Relaxed structures from a DFT study of interstitial O near the interface of orthorhombic HfO2(100) on amorphous SiO2

They can include metastable forms and reference structures, such as a clean host or a free molecule. Learned potentials proposed many of the starting structures, and made any amorphous part.

A periodic cell (Hf50O175Si37), relaxed in r2SCAN:
262
Lattice="11.2608 0 0 0.0512 11.2991 0 0 0 25.829" pbc="T T T"
O 9.653 8.009 0.032
O 11.171 10.259 0.027
O 6.698 1.134 0.137
O 2.907 6.05 0.098
O 4.949 7.679 0.234
O 9.272 1.935 0.284
O 0.373 6.81 0.319
O 7.259 8.888 0.345
O 4.86 4.172 0.413
O 2.457 10.947 0.364
Hf 2.409 1.87 0.937
Hf 9.091 4.148 0.957
Hf 1.125 5.008 0.973
Hf 3.554 9.317 1.061
Hf 11.259 8.617 1.192
Hf 4.616 5.904 1.281
Hf 6.806 10.75 1.255
Hf 10.427 0.646 1.432
Hf 5.881 2.83 1.352
Hf 8.212 7.401 1.431
O 4.23 1.621 1.776
O 10.886 3.719 1.839
O 8.753 10.743 1.761
O 6.559 6.205 1.873
O 1.869 8.449 1.873
O 0.952 1.114 2.445
O 7.673 3.349 2.419
O 2.027 3.405 2.441
O 5.33 10.074 2.393
O 3.171 5.585 2.61
O 8.868 5.609 2.584
O 4.16 7.894 2.644
O 9.91 7.929 2.568
O 6.465 1.048 2.725
O 10.999 10.223 2.669
O 0.718 6.138 2.948
O 5.282 4.034 3.028
O 7.499 8.622 3.041
O 3.023 10.699 3.018
O 9.769 1.652 3.112
Hf 4.594 0.536 3.6
Hf 0.267 2.865 3.609
Hf 7.035 5.123 3.642
Hf 2.422 7.328 3.608
Hf 9.244 9.685 3.717
Hf 7.921 1.835 4.017
Hf 3.416 4.084 4.001
Hf 10.271 6.305 4.023
Hf 5.638 8.58 3.96
Hf 1.266 10.863 3.972
O 3.485 1.986 4.456
O 10.301 4.241 4.521
O 5.793 6.514 4.477
O 1.241 8.768 4.49
O 8.062 11.076 4.529
O 0.507 1.307 5.014
O 7.266 3.58 5.049
O 5.044 10.34 5.015
O 2.741 5.825 5.092
O 9.528 8.101 5.059
O 1.669 3.559 5.214
O 8.431 5.829 5.203
O 3.917 8.074 5.238
O 10.673 10.363 5.248
O 6.148 1.317 5.308
O 4.645 4.263 5.722
O 0.174 6.53 5.732
O 6.904 8.807 5.702
O 2.454 11.062 5.718
O 9.12 2.039 5.76
Hf 2.293 1.815 6.266
Hf 9.064 4.094 6.284
Hf 4.552 6.343 6.264
Hf 0.07 8.623 6.258
Hf 6.819 10.876 6.274
Hf 10.318 0.649 6.601
Hf 1.354 5.129 6.649
Hf 8.081 7.419 6.589
Hf 3.637 9.658 6.604
Hf 5.827 2.888 6.653
O 6.393 6.211 7.104
O 1.91 8.533 7.124
O 4.107 1.742 7.184
O 10.892 3.968 7.163
O 8.635 10.797 7.162
O 0.828 1.146 7.579
O 9.864 7.943 7.633
O 5.393 10.217 7.649
O 7.604 3.438 7.703
O 3.139 5.654 7.672
O 8.745 5.676 7.821
O 4.264 7.954 7.836
O 10.993 10.187 7.801
O 6.497 1.164 7.949
O 1.981 3.387 7.916
O 0.76 6.242 8.347
O 7.496 8.531 8.341
O 9.733 1.745 8.424
O 5.229 3.946 8.424
O 3.065 10.784 8.37
Hf 4.72 0.651 8.945
Hf 0.178 2.885 8.932
Hf 6.917 5.209 8.894
Hf 2.495 7.411 8.86
Hf 9.188 9.713 8.863
Hf 1.216 10.795 9.132
Hf 10.165 6.411 9.171
Hf 7.893 1.927 9.332
Hf 3.407 4.032 9.336
Hf 5.672 8.68 9.282
O 1.197 8.735 9.639
O 5.662 6.58 9.673
O 10.265 4.335 9.82
O 8.223 11.218 9.946
O 3.505 1.958 9.976
O 0.622 1.23 10.087
O 2.706 5.822 10.237
O 9.552 8.149 10.22
O 5.113 10.439 10.25
O 10.659 10.351 10.336
O 7.259 3.708 10.387
O 8.367 5.961 10.378
O 3.856 8.175 10.505
O 6.142 1.456 10.597
O 1.583 3.535 10.612
O 4.616 4.296 11.045
O 11.252 6.548 11.01
O 6.952 8.921 10.96
O 9.092 2.201 11.146
O 2.236 10.819 11.099
Hf 4.428 6.391 11.421
Hf 0.127 8.645 11.42
Hf 2.153 1.557 11.497
Hf 8.993 4.265 11.477
Hf 9.935 0.409 11.66
Hf 6.698 10.931 11.652
Hf 1.213 5.255 11.84
Hf 8.2 7.54 11.827
Hf 5.869 3.043 12.086
O 6.348 6.338 12.137
O 1.822 8.219 12.275
Hf 3.345 9.491 12.274
O 10.793 3.978 12.51
O 0.269 1.472 12.591
O 8.429 11.032 12.574
O 2.999 5.783 12.81
O 3.46 0.989 12.932
O 9.87 8.152 12.863
O 10.962 10.287 12.914
O 8.745 5.786 12.967
O 6.077 1.265 13.104
O 4.594 7.727 13.136
O 5.173 10.354 13.073
O 7.433 3.784 13.193
O 1.867 3.262 13.258
Si 0.253 2.854 13.408
O 7.27 8.239 13.538
O 4.51 3.393 13.573
Si 6.073 7.204 13.551
Si 4.779 0.515 13.764
O 0.79 5.844 13.761
Si 10.322 9.246 13.999
Si 7.777 5.127 14.118
O 2.723 9.855 14.146
Si 2.274 6.104 14.301
Si 3.134 3.483 14.377
O 6.443 5.979 14.597
O 0.336 8.682 14.802
O 10.94 2.635 14.856
Si 1.908 8.903 15.146
O 9.194 9.569 15.113
O 2.866 4.863 15.163
O 2.571 7.42 15.16
O 4.757 0.705 15.391
O 2.806 2.32 15.466
O 8.657 4.93 15.452
O 0.315 0.237 15.947
Si 10.947 1.698 16.176
Si 4.064 1.839 16.361
O 9.453 7.288 16.407
O 4.943 3.216 16.526
O 9.386 1.488 16.567
Si 9.204 8.884 16.597
Si 9.373 5.704 16.692
O 1.84 9.51 16.665
O 10.766 4.934 16.994
Si 0.575 10.41 17.121
O 7.399 3.106 17.169
O 0.472 2.542 17.31
O 7.785 9.13 17.398
O 10.473 9.546 17.369
Si 5.976 3.644 17.695
Si 8.54 2.158 17.767
O 3.691 1.389 17.881
Si 10.961 3.736 18.087
O 6.088 5.207 18.134
O 8.632 5.477 18.099
O 0.895 11.243 18.469
O 7.778 1.031 18.638
O 9.589 3.038 18.638
Si 7.065 8.838 18.846
O 5.551 2.818 19.02
Si 7.36 5.774 19.015
O 5.444 8.848 19.117
Si 4.286 1.87 19.335
O 0.519 4.26 19.346
O 7.458 7.349 19.277
O 9.818 0.004 19.592
O 1.093 6.873 19.645
Si 8.212 0.111 19.881
O 7.607 9.956 19.886
Si 0.647 10.782 19.993
O 4.803 0.567 20.125
O 1.681 9.568 20.136
Si 1 5.399 20.344
O 10.425 10.096 20.264
O 3.323 2.674 20.379
O 7.445 5.016 20.439
O 3.359 7.786 20.491
Si 1.773 8.038 20.565
Si 4.793 8.496 20.583
O 2.466 5.053 20.893
O 0.865 0.615 21.104
O 4.975 4.571 21.122
O 8.008 0.863 21.264
Si 3.518 3.962 21.385
O 5.686 7.426 21.399
O 4.748 9.77 21.578
Si 4.615 0.066 21.66
Si 6.487 4.58 21.67
O 0.07 5.517 21.668
O 0.986 7.952 21.99
O 6.903 3.107 22.15
O 3.208 0.502 22.259
Si 7.147 1.55 22.417
Si 1.645 0.757 22.509
O 5.769 0.727 22.585
Si 0.419 6.644 22.789
O 6.517 5.601 22.939
Si 5.63 6.966 22.947
O 3.408 3.718 22.997
O 1.394 2.228 23.135
O 4.147 6.775 23.567
O 1.22 10.962 23.623
O 10.358 6.816 23.687
O 8.063 1.459 23.752
O 1.649 6.273 23.762
O 6.336 8.146 23.826
Si 2.538 2.906 24.109
Si 2.862 6.996 24.581
O 3.324 1.773 24.929
O 2.686 8.518 25.108
Si 7.901 1.972 25.247
Si 1.149 11.109 25.216
Si 10.163 6.467 25.268
Si 5.919 8.693 25.266
O 1.902 3.62 25.485
O 10.66 4.824 25.517
O 7.423 3.472 25.615
O 5.232 10.125 25.59
O 0.592 1.274 25.752
O 8.614 5.918 25.815

A periodic cell (Hf50O175Si37, charge +2), relaxed in r2SCAN:
262
Lattice="11.2608 0 0 0.0512 11.2991 0 0 0 25.829" pbc="T T T"
O 9.656 8.002 0.027
O 11.223 10.228 0.02
O 6.768 1.083 0.066
O 2.87 6.019 0.148
O 4.929 7.661 0.218
O 9.311 1.939 0.304
O 0.343 6.783 0.344
O 7.239 8.851 0.255
O 4.881 4.178 0.409
O 2.521 10.969 0.401
Hf 2.408 1.871 0.977
Hf 9.08 4.131 0.969
Hf 1.087 4.984 0.993
Hf 11.277 8.599 1.2
Hf 3.599 9.348 1.156
Hf 6.833 10.717 1.218
Hf 5.901 2.803 1.323
Hf 4.634 5.902 1.292
Hf 10.448 0.625 1.421
Hf 8.2 7.406 1.419
O 8.78 10.707 1.724
O 4.244 1.61 1.778
O 10.879 3.705 1.853
O 6.563 6.205 1.88
O 1.883 8.446 1.897
O 0.967 1.101 2.446
O 7.679 3.333 2.412
O 2.031 3.402 2.435
O 5.352 10.069 2.393
O 3.212 5.578 2.644
O 8.865 5.603 2.584
O 9.909 7.917 2.562
O 6.493 1.032 2.685
O 4.177 7.888 2.664
O 11.017 10.207 2.671
O 0.731 6.121 2.95
O 5.301 4.004 3.016
O 7.499 8.633 3.013
O 3.049 10.672 3.021
O 9.783 1.62 3.109
Hf 4.636 0.532 3.603
Hf 0.268 2.848 3.624
Hf 7.041 5.104 3.645
Hf 2.437 7.303 3.627
Hf 9.258 9.674 3.71
Hf 7.936 1.818 4.008
Hf 3.439 4.065 4.008
Hf 10.273 6.293 4.02
Hf 5.657 8.567 3.976
Hf 1.283 10.845 3.981
O 3.493 1.962 4.453
O 10.308 4.226 4.521
O 5.811 6.504 4.484
O 1.258 8.755 4.501
O 8.065 11.06 4.521
O 0.519 1.289 5.019
O 7.28 3.562 5.048
O 5.053 10.327 5.025
O 2.75 5.806 5.106
O 9.533 8.09 5.053
O 1.681 3.54 5.212
O 8.442 5.815 5.207
O 10.684 10.349 5.247
O 6.149 1.302 5.286
O 3.928 8.057 5.252
O 4.662 4.247 5.719
O 0.181 6.518 5.729
O 6.918 8.797 5.708
O 2.462 11.044 5.724
O 9.131 2.022 5.755
Hf 2.307 1.798 6.269
Hf 9.072 4.078 6.284
Hf 4.564 6.326 6.27
Hf 0.072 8.608 6.258
Hf 6.828 10.865 6.273
Hf 10.328 0.635 6.601
Hf 1.362 5.112 6.644
Hf 8.092 7.4 6.59
Hf 3.649 9.646 6.614
Hf 5.84 2.871 6.653
O 6.405 6.202 7.11
O 1.912 8.526 7.138
O 4.12 1.727 7.194
O 10.9 3.953 7.164
O 8.644 10.784 7.159
O 0.84 1.132 7.588
O 9.868 7.931 7.635
O 7.614 3.425 7.705
O 3.149 5.639 7.673
O 5.411 10.203 7.677
O 8.758 5.661 7.825
O 4.272 7.941 7.846
O 11.002 10.17 7.806
O 6.504 1.151 7.944
O 1.99 3.374 7.915
O 0.769 6.235 8.343
O 9.741 1.732 8.426
O 5.243 3.94 8.42
O 7.503 8.518 8.353
O 3.077 10.774 8.372
Hf 0.186 2.878 8.931
Hf 6.929 5.197 8.894
Hf 2.502 7.387 8.853
Hf 9.19 9.705 8.859
Hf 4.73 0.634 8.956
Hf 1.224 10.805 9.126
Hf 10.178 6.399 9.172
Hf 7.901 1.916 9.329
Hf 3.421 4.017 9.329
Hf 5.683 8.669 9.286
O 5.678 6.581 9.677
O 1.226 8.732 9.665
O 10.293 4.337 9.834
O 8.216 11.2 9.944
O 3.517 1.948 9.975
O 0.613 1.228 10.105
O 2.722 5.804 10.232
O 9.568 8.142 10.225
O 10.666 10.346 10.336
O 5.061 10.416 10.321
O 7.271 3.696 10.39
O 8.384 5.949 10.378
O 3.854 8.159 10.506
O 6.152 1.437 10.596
O 1.6 3.519 10.607
O 4.633 4.284 11.048
O 0.033 6.566 11.012
O 6.958 8.92 10.97
O 9.101 2.19 11.145
O 2.25 10.837 11.065
Hf 4.446 6.369 11.423
Hf 0.109 8.662 11.419
Hf 2.165 1.563 11.497
Hf 9.003 4.254 11.484
Hf 9.969 0.42 11.66
Hf 6.733 10.934 11.664
Hf 1.221 5.231 11.823
Hf 8.21 7.521 11.815
Hf 5.888 3.038 12.094
O 6.367 6.322 12.14
O 1.881 8.286 12.248
Hf 3.467 9.556 12.151
O 10.81 3.965 12.508
O 0.282 1.457 12.616
O 8.463 11.033 12.58
O 3.002 5.78 12.796
O 3.485 0.931 12.916
O 9.861 8.15 12.864
O 10.97 10.266 12.914
O 8.764 5.782 12.964
O 6.107 1.259 13.107
O 4.615 7.726 13.114
O 5.214 10.344 13.114
O 7.449 3.785 13.205
O 1.887 3.242 13.25
Si 0.269 2.849 13.418
Si 6.084 7.197 13.549
O 7.278 8.245 13.529
O 4.509 3.351 13.575
O 0.799 5.851 13.743
Si 4.812 0.518 13.78
Si 10.31 9.236 14.008
O 2.675 9.807 14.017
Si 7.806 5.13 14.13
Si 2.286 6.081 14.291
Si 3.138 3.45 14.391
O 6.47 5.989 14.603
O 0.335 8.646 14.776
O 10.98 2.672 14.877
O 2.594 7.406 15.132
Si 1.908 8.871 15.085
O 9.21 9.582 15.141
O 2.866 4.842 15.153
O 4.768 0.718 15.403
O 2.79 2.285 15.474
O 8.697 4.962 15.457
O 0.284 0.26 15.97
Si 10.902 1.718 16.181
Si 4.055 1.835 16.386
O 9.509 7.317 16.412
O 9.316 1.552 16.483
O 4.866 3.256 16.532
Si 9.246 8.903 16.634
O 1.896 9.543 16.568
Si 9.372 5.741 16.718
O 7.326 3.208 17.101
O 10.735 4.942 17.082
Si 0.642 10.419 17.099
O 0.39 2.512 17.371
O 10.541 9.562 17.376
O 7.838 9.14 17.465
Si 8.437 2.208 17.668
Si 5.911 3.726 17.676
O 3.731 1.364 17.912
Si 10.882 3.712 18.142
O 6.019 5.288 18.12
O 8.562 5.596 18.094
O 1.141 11.2 18.438
O 7.617 1.038 18.455
O 9.462 3.048 18.612
Si 7.026 8.911 18.882
O 5.52 2.899 19.01
Si 7.286 5.849 19.014
O 5.391 8.982 19.091
O 9.751 0.109 19.311
Si 4.302 1.903 19.36
O 0.45 4.165 19.426
O 7.336 7.417 19.375
O 0.989 6.796 19.628
Si 8.143 0.25 19.75
O 7.583 10.073 19.892
Si 0.749 10.919 19.962
O 0.492 9.348 20.051
O 4.905 0.679 20.215
O 2.98 8.492 20.208
O 10.592 0.46 20.401
O 3.275 2.661 20.382
O 7.403 5.037 20.404
Si 0.982 5.342 20.357
Si 1.425 8.11 20.474
Si 4.566 8.68 20.482
O 2.502 5.093 20.81
O 1.667 0.191 21.091
O 8.144 1.127 21.076
O 4.972 4.484 21.147
O 5.155 7.4 21.286
Si 3.485 3.962 21.368
O 4.787 9.847 21.579
Si 4.839 0.132 21.743
Si 6.481 4.621 21.663
O 0.1 5.429 21.716
O 1.026 7.865 22.028
O 6.978 3.205 22.245
Si 7.361 1.655 22.373
Si 2.001 0.618 22.607
O 3.603 0.654 22.614
O 6.118 0.652 22.57
O 6.449 5.766 22.82
Si 0.407 6.581 22.814
Si 5.433 7.033 22.842
O 3.293 3.788 22.981
O 1.48 2.063 23.127
O 4.041 6.735 23.604
O 8.279 1.537 23.707
O 10.323 6.786 23.676
O 6.134 8.243 23.697
O 1.456 10.838 23.668
O 1.576 6.21 23.853
Si 2.51 2.915 24.096
Si 2.793 6.958 24.626
O 3.408 1.905 24.99
Si 7.971 1.958 25.216
O 2.61 8.473 25.188
Si 5.861 8.688 25.211
Si 1.22 11.062 25.239
Si 10.14 6.454 25.258
O 1.825 3.603 25.458
O 10.642 4.806 25.52
O 7.44 3.44 25.607
O 5.193 10.114 25.613
O 0.639 1.235 25.732
O 8.605 5.907 25.818

A periodic cell (Hf50O175Si37), relaxed in r2SCAN:
262
Lattice="11.2608 0 0 0.0512 11.2991 0 0 0 25.829" pbc="T T T"
O 9.655 7.995 0.018
O 11.16 10.244 0.033
O 6.7 1.11 0.149
O 2.898 6.035 0.16
O 4.967 7.652 0.232
O 9.273 1.928 0.31
O 0.356 6.784 0.332
O 7.26 8.875 0.294
O 4.867 4.163 0.414
O 2.438 10.922 0.411
Hf 1.115 4.97 0.943
Hf 2.405 1.847 0.969
Hf 9.085 4.135 0.954
Hf 3.563 9.31 1.082
Hf 11.258 8.599 1.195
Hf 4.63 5.886 1.302
Hf 6.808 10.719 1.259
Hf 10.428 0.634 1.438
Hf 5.88 2.816 1.354
Hf 8.208 7.4 1.412
O 4.229 1.622 1.8
O 10.88 3.704 1.835
O 8.758 10.731 1.755
O 6.57 6.2 1.874
O 1.865 8.438 1.88
O 7.673 3.343 2.416
O 2.023 3.412 2.433
O 5.321 10.074 2.398
O 0.949 1.11 2.456
O 8.872 5.604 2.575
O 4.161 7.894 2.641
O 9.899 7.924 2.561
O 6.47 1.037 2.724
O 3.204 5.586 2.653
O 11.001 10.212 2.671
O 0.723 6.126 2.947
O 5.289 4.029 3.026
O 7.487 8.64 3.007
O 3.023 10.697 3.036
O 9.769 1.641 3.118
Hf 4.6 0.539 3.609
Hf 0.263 2.866 3.611
Hf 7.039 5.121 3.641
Hf 2.418 7.321 3.606
Hf 9.241 9.685 3.71
Hf 7.921 1.833 4.013
Hf 3.417 4.083 4.012
Hf 10.273 6.301 4.012
Hf 5.636 8.579 3.959
Hf 1.264 10.858 3.978
O 3.477 1.985 4.46
O 10.294 4.237 4.514
O 5.795 6.517 4.472
O 1.236 8.765 4.492
O 8.059 11.075 4.524
O 0.501 1.31 5.019
O 7.263 3.578 5.046
O 9.523 8.1 5.048
O 5.04 10.337 5.018
O 2.731 5.829 5.109
O 1.663 3.562 5.21
O 8.43 5.829 5.196
O 3.914 8.075 5.23
O 10.667 10.365 5.245
O 6.138 1.317 5.297
O 4.644 4.269 5.719
O 0.161 6.53 5.73
O 6.907 8.811 5.688
O 2.443 11.066 5.723
O 9.114 2.041 5.759
Hf 2.286 1.82 6.266
Hf 9.06 4.097 6.279
Hf 4.546 6.35 6.26
Hf 0.063 8.625 6.253
Hf 6.817 10.879 6.267
Hf 10.318 0.653 6.597
Hf 5.826 2.892 6.646
Hf 1.349 5.137 6.647
Hf 8.078 7.422 6.58
Hf 3.632 9.664 6.597
O 6.391 6.217 7.092
O 1.903 8.537 7.117
O 4.101 1.75 7.177
O 10.886 3.973 7.158
O 8.632 10.805 7.152
O 0.824 1.153 7.586
O 9.856 7.952 7.626
O 5.387 10.225 7.64
O 7.6 3.447 7.695
O 3.138 5.659 7.677
O 8.74 5.683 7.814
O 4.259 7.963 7.821
O 10.99 10.194 7.795
O 6.493 1.172 7.933
O 1.974 3.394 7.906
O 0.752 6.253 8.341
O 7.488 8.541 8.327
O 9.73 1.755 8.419
O 5.226 3.952 8.413
O 3.059 10.789 8.367
Hf 2.487 7.432 8.85
Hf 4.716 0.662 8.934
Hf 0.172 2.899 8.929
Hf 6.908 5.223 8.884
Hf 9.178 9.726 8.854
Hf 1.209 10.811 9.129
Hf 10.156 6.424 9.163
Hf 7.89 1.941 9.317
Hf 3.399 4.053 9.319
Hf 5.664 8.697 9.267
O 5.647 6.593 9.65
O 1.186 8.75 9.633
O 10.254 4.35 9.811
O 8.209 11.234 9.922
O 3.503 1.974 9.969
O 0.605 1.244 10.095
O 2.692 5.842 10.226
O 9.543 8.165 10.211
O 5.116 10.454 10.233
O 10.648 10.368 10.324
O 7.253 3.722 10.372
O 8.357 5.978 10.372
O 3.839 8.199 10.482
O 6.135 1.467 10.571
O 1.576 3.554 10.593
O 6.952 8.943 10.94
O 4.606 4.324 11.023
O 11.235 6.566 11.004
O 9.086 2.224 11.137
O 2.231 10.841 11.095
Hf 4.412 6.42 11.396
Hf 0.111 8.664 11.41
Hf 2.155 1.576 11.488
Hf 8.986 4.285 11.471
Hf 9.952 0.443 11.645
Hf 6.7 10.947 11.632
Hf 1.217 5.285 11.82
Hf 8.191 7.569 11.816
Hf 5.852 3.049 12.041
O 6.33 6.412 12.105
O 1.802 8.235 12.272
Hf 3.319 9.51 12.294
O 10.795 4.007 12.498
O 8.439 11.053 12.541
O 0.274 1.51 12.597
O 3.001 5.821 12.799
O 3.462 1.015 12.928
O 9.85 8.193 12.862
O 10.975 10.319 12.891
O 8.704 5.815 12.964
O 6.08 1.28 13.081
O 7.389 3.817 13.147
O 4.556 7.788 13.102
O 5.165 10.37 13.053
O 1.907 3.295 13.225
Si 0.29 2.905 13.392
Si 6.034 7.276 13.518
O 7.25 8.286 13.53
O 4.54 3.436 13.553
Si 4.786 0.529 13.746
O 0.789 5.87 13.732
Si 10.3 9.307 13.98
Si 7.67 5.17 14.066
O 2.687 9.88 14.162
Si 2.264 6.139 14.289
Si 3.168 3.533 14.354
O 6.335 6.022 14.539
O 0.288 8.734 14.818
O 11.084 2.731 14.875
O 2.882 4.906 15.143
O 9.159 9.702 15.059
O 2.531 7.454 15.161
Si 1.864 8.936 15.167
O 4.77 0.684 15.375
O 8.47 4.983 15.443
O 2.9 2.388 15.471
O 0.446 0.325 15.938
Si 11.141 1.812 16.195
Si 4.144 1.85 16.349
O 9.273 7.422 16.338
O 10.756 5.106 16.407
O 5.161 3.125 16.528
Si 9.112 9.028 16.547
O 9.601 1.61 16.618
Si 9.279 5.828 16.562
O 1.784 9.522 16.699
Si 0.546 10.48 17.115
O 0.694 2.643 17.321
O 10.386 9.685 17.329
O 7.601 3.033 17.398
O 7.71 9.282 17.365
O 0.131 5.22 17.721
Si 6.127 3.536 17.761
O 3.699 1.433 17.863
Si 8.826 2.154 17.913
O 8.764 5.51 18.049
O 6.201 5.114 18.147
Si 0.052 3.694 18.363
O 0.741 0.046 18.471
O 8.272 0.883 18.719
O 9.868 3.067 18.773
Si 7.078 8.909 18.835
Si 7.463 5.787 18.955
O 5.634 2.696 19.051
O 7.419 7.372 19.134
O 5.473 8.979 19.161
Si 4.3 1.833 19.337
O 0.916 3.982 19.677
O 1.382 6.713 19.74
O 0.773 9.267 19.861
O 7.771 9.898 19.908
Si 0.414 10.824 19.955
Si 8.581 11.281 20.025
O 4.703 0.477 20.095
O 10.12 10.963 20.249
O 3.406 2.658 20.43
O 7.599 5.118 20.416
Si 1.299 5.292 20.524
Si 1.628 8.106 20.535
O 3.177 8.564 20.493
Si 4.777 8.71 20.62
O 1.12 0.363 21.096
O 2.773 5.096 21.118
O 5.225 4.338 21.194
O 8.076 0.846 21.284
O 5.36 7.384 21.348
Si 3.73 3.872 21.492
Si 4.75 0.143 21.685
Si 6.722 4.626 21.683
O 0.245 5.448 21.744
O 5.163 9.878 21.684
O 1.003 7.945 22.031
O 7.375 3.257 22.215
O 3.347 0.366 22.398
Si 7.31 1.664 22.401
Si 1.777 0.636 22.536
O 5.797 1.102 22.462
Si 0.464 6.633 22.831
O 6.604 5.734 22.867
Si 5.564 6.983 22.907
O 1.515 2.139 23.096
O 3.577 3.6 23.087
O 4.156 6.676 23.635
O 10.364 6.783 23.676
O 1.26 10.9 23.658
O 8.104 1.391 23.789
O 1.656 6.272 23.84
O 6.246 8.198 23.759
Si 2.607 2.824 24.132
Si 2.884 6.973 24.638
O 3.349 1.696 24.994
O 2.715 8.504 25.129
Si 5.898 8.687 25.241
Si 1.151 11.086 25.241
Si 7.908 1.943 25.265
Si 10.159 6.448 25.262
O 1.925 3.579 25.465
O 10.656 4.797 25.502
O 7.423 3.447 25.607
O 5.217 10.114 25.605
O 0.592 1.256 25.755
O 8.613 5.904 25.806
